Relaxed structures from a DFT study of HF adsorbed on Co(0001)

They can include metastable forms and reference structures, such as a clean host or a free molecule. Learned potentials proposed many of the starting structures, and made any amorphous part.

A slab (Co64FH, net moment 103.9 μB), relaxed in rev-vdW-DF2 with the first 32 atoms held:
66
Lattice="9.913 0 0 -4.9565 8.5849 0 0 0 22.5" pbc="T T F"
Co 0 1.431 6
Co 2.478 1.431 6
Co 4.957 1.431 6
Co 7.435 1.431 6
Co -1.239 3.577 6
Co 1.239 3.577 6
Co 3.717 3.577 6
Co 6.196 3.577 6
Co -2.478 5.723 6
Co 0 5.723 6
Co 2.478 5.723 6
Co 4.957 5.723 6
Co -3.717 7.87 6
Co -1.239 7.87 6
Co 1.239 7.87 6
Co 3.717 7.87 6
Co 1.239 0.715 8.001
Co 3.717 0.715 8.001
Co 6.196 0.715 8.001
Co 8.674 0.715 8.001
Co 0 2.862 8.001
Co 2.478 2.862 8.001
Co 4.957 2.862 8.001
Co 7.435 2.862 8.001
Co -1.239 5.008 8.001
Co 1.239 5.008 8.001
Co 3.717 5.008 8.001
Co 6.196 5.008 8.001
Co -2.478 7.154 8.001
Co 0 7.154 8.001
Co 2.478 7.154 8.001
Co 4.957 7.154 8.001
Co 0.01 1.428 10.043
Co 2.49 1.425 10.038
Co 4.967 1.424 10.041
Co 7.444 1.425 10.037
Co -1.227 3.57 10.045
Co 1.248 3.57 10.045
Co 3.727 3.571 10.041
Co 6.207 3.571 10.042
Co -2.468 5.717 10.041
Co 0.01 5.717 10.041
Co 2.489 5.717 10.041
Co 4.967 5.717 10.042
Co -3.708 7.862 10.039
Co -1.229 7.863 10.041
Co 1.25 7.863 10.041
Co 3.729 7.862 10.039
Co 1.247 0.704 11.976
Co 3.723 0.71 11.983
Co 6.205 0.71 11.983
Co 8.681 0.703 11.975
Co 0.007 2.858 11.999
Co 2.489 2.854 11.981
Co 4.964 2.856 11.983
Co 7.439 2.854 11.981
Co -1.234 5.008 11.98
Co 1.249 5.008 11.98
Co 3.726 5.004 11.983
Co 6.203 5.004 11.983
Co -2.473 7.151 11.983
Co 0.008 7.151 11.982
Co 2.487 7.151 11.983
Co 4.964 7.153 11.987
H -0.02 1.628 14.226
F -0.006 2.41 14.763

A slab (Co64FH, net moment 103.9 μB), relaxed in rev-vdW-DF2 with the first 32 atoms held:
66
Lattice="9.913 0 0 -4.9565 8.5849 0 0 0 22.5" pbc="T T F"
Co 0 1.431 6
Co 2.478 1.431 6
Co 4.957 1.431 6
Co 7.435 1.431 6
Co -1.239 3.577 6
Co 1.239 3.577 6
Co 3.717 3.577 6
Co 6.196 3.577 6
Co -2.478 5.723 6
Co 0 5.723 6
Co 2.478 5.723 6
Co 4.957 5.723 6
Co -3.717 7.87 6
Co -1.239 7.87 6
Co 1.239 7.87 6
Co 3.717 7.87 6
Co 1.239 0.715 8.001
Co 3.717 0.715 8.001
Co 6.196 0.715 8.001
Co 8.674 0.715 8.001
Co 0 2.862 8.001
Co 2.478 2.862 8.001
Co 4.957 2.862 8.001
Co 7.435 2.862 8.001
Co -1.239 5.008 8.001
Co 1.239 5.008 8.001
Co 3.717 5.008 8.001
Co 6.196 5.008 8.001
Co -2.478 7.154 8.001
Co 0 7.154 8.001
Co 2.478 7.154 8.001
Co 4.957 7.154 8.001
Co 0.011 1.425 10.041
Co 2.489 1.425 10.041
Co 4.967 1.427 10.045
Co 7.445 1.424 10.038
Co -1.228 3.572 10.039
Co 1.25 3.571 10.041
Co 3.729 3.57 10.045
Co 6.203 3.569 10.043
Co -2.466 5.717 10.039
Co 0.011 5.717 10.042
Co 2.489 5.717 10.041
Co 4.966 5.718 10.038
Co -3.707 7.863 10.041
Co -1.228 7.864 10.041
Co 1.249 7.864 10.041
Co 3.728 7.864 10.041
Co 1.245 0.71 11.982
Co 3.723 0.707 11.98
Co 6.208 0.709 11.981
Co 8.681 0.713 11.983
Co 0.005 2.858 11.983
Co 2.481 2.857 11.98
Co 4.963 2.857 11.999
Co 7.449 2.861 11.976
Co -1.234 5.002 11.987
Co 1.246 5.004 11.983
Co 3.726 5.008 11.981
Co 6.21 5.008 11.975
Co -2.471 7.147 11.983
Co 0.007 7.149 11.983
Co 4.965 7.148 11.983
Co 2.487 7.15 11.983
H 6.011 3.481 14.224
F 5.333 3.083 14.756

A slab (Co64FH, net moment 103.9 μB), relaxed in rev-vdW-DF2 with the first 32 atoms held:
66
Lattice="9.913 0 0 -4.9565 8.5849 0 0 0 22.5" pbc="T T F"
Co 0 1.431 6
Co 2.478 1.431 6
Co 4.957 1.431 6
Co 7.435 1.431 6
Co -1.239 3.577 6
Co 1.239 3.577 6
Co 3.717 3.577 6
Co 6.196 3.577 6
Co -2.478 5.723 6
Co 0 5.723 6
Co 2.478 5.723 6
Co 4.957 5.723 6
Co -3.717 7.87 6
Co -1.239 7.87 6
Co 1.239 7.87 6
Co 3.717 7.87 6
Co 1.239 0.715 8.001
Co 3.717 0.715 8.001
Co 6.196 0.715 8.001
Co 8.674 0.715 8.001
Co 0 2.862 8.001
Co 2.478 2.862 8.001
Co 4.957 2.862 8.001
Co 7.435 2.862 8.001
Co -1.239 5.008 8.001
Co 1.239 5.008 8.001
Co 3.717 5.008 8.001
Co 6.196 5.008 8.001
Co -2.478 7.154 8.001
Co 0 7.154 8.001
Co 2.478 7.154 8.001
Co 4.957 7.154 8.001
Co 0.009 1.425 10.04
Co 2.488 1.425 10.04
Co 4.967 1.425 10.041
Co 7.445 1.425 10.042
Co -1.229 3.571 10.042
Co 1.249 3.572 10.04
Co 3.729 3.572 10.04
Co 6.206 3.571 10.042
Co -2.468 5.718 10.042
Co 0.011 5.718 10.042
Co 2.489 5.717 10.041
Co 4.967 5.717 10.042
Co -3.707 7.862 10.04
Co -1.229 7.863 10.04
Co 1.25 7.864 10.041
Co 3.728 7.864 10.041
Co 1.246 0.711 11.98
Co 3.724 0.712 11.981
Co 6.201 0.711 11.983
Co 8.682 0.711 11.982
Co 0.009 2.857 11.985
Co 2.486 2.857 11.98
Co 4.962 2.856 11.986
Co 7.442 2.857 11.983
Co -1.231 5.004 11.983
Co 1.247 5.002 11.982
Co 3.724 5.002 11.983
Co 6.203 5.003 11.983
Co 2.486 7.15 11.982
Co -2.471 7.152 11.985
Co 0.007 7.151 11.983
Co 4.965 7.151 11.982
H 2.426 1.425 14.166
F 2.318 1.377 15.109

A slab (Co64FH, net moment 103.9 μB), relaxed in rev-vdW-DF2 with the first 32 atoms held:
66
Lattice="9.913 0 0 -4.9565 8.5849 0 0 0 22.5" pbc="T T F"
Co 0 1.431 6
Co 2.478 1.431 6
Co 4.957 1.431 6
Co 7.435 1.431 6
Co -1.239 3.577 6
Co 1.239 3.577 6
Co 3.717 3.577 6
Co 6.196 3.577 6
Co -2.478 5.723 6
Co 0 5.723 6
Co 2.478 5.723 6
Co 4.957 5.723 6
Co -3.717 7.87 6
Co -1.239 7.87 6
Co 1.239 7.87 6
Co 3.717 7.87 6
Co 1.239 0.715 8.001
Co 3.717 0.715 8.001
Co 6.196 0.715 8.001
Co 8.674 0.715 8.001
Co 0 2.862 8.001
Co 2.478 2.862 8.001
Co 4.957 2.862 8.001
Co 7.435 2.862 8.001
Co -1.239 5.008 8.001
Co 1.239 5.008 8.001
Co 3.717 5.008 8.001
Co 6.196 5.008 8.001
Co -2.478 7.154 8.001
Co 0 7.154 8.001
Co 2.478 7.154 8.001
Co 4.957 7.154 8.001
Co 0.011 1.424 10.041
Co 2.488 1.425 10.037
Co 4.967 1.429 10.044
Co 7.447 1.425 10.037
Co -1.229 3.571 10.041
Co 1.25 3.572 10.041
Co 3.731 3.57 10.046
Co 6.204 3.57 10.046
Co -2.467 5.717 10.041
Co 0.011 5.717 10.042
Co 2.489 5.717 10.041
Co 4.967 5.717 10.04
Co -3.707 7.863 10.041
Co -1.227 7.862 10.039
Co 1.249 7.861 10.039
Co 3.728 7.863 10.041
Co 1.249 0.71 11.983
Co 3.724 0.702 11.974
Co 6.205 0.702 11.974
Co 8.68 0.71 11.983
Co 0.008 2.856 11.982
Co 2.481 2.854 11.98
Co 4.964 2.859 12.004
Co 7.447 2.854 11.98
Co -1.23 5.004 11.983
Co 1.246 5.004 11.983
Co 3.722 5.009 11.979
Co 6.206 5.009 11.979
Co -2.469 7.152 11.983
Co 0.008 7.153 11.987
Co 2.484 7.151 11.983
Co 4.965 7.152 11.982
H 4.977 1.636 14.222
F 4.974 2.46 14.693
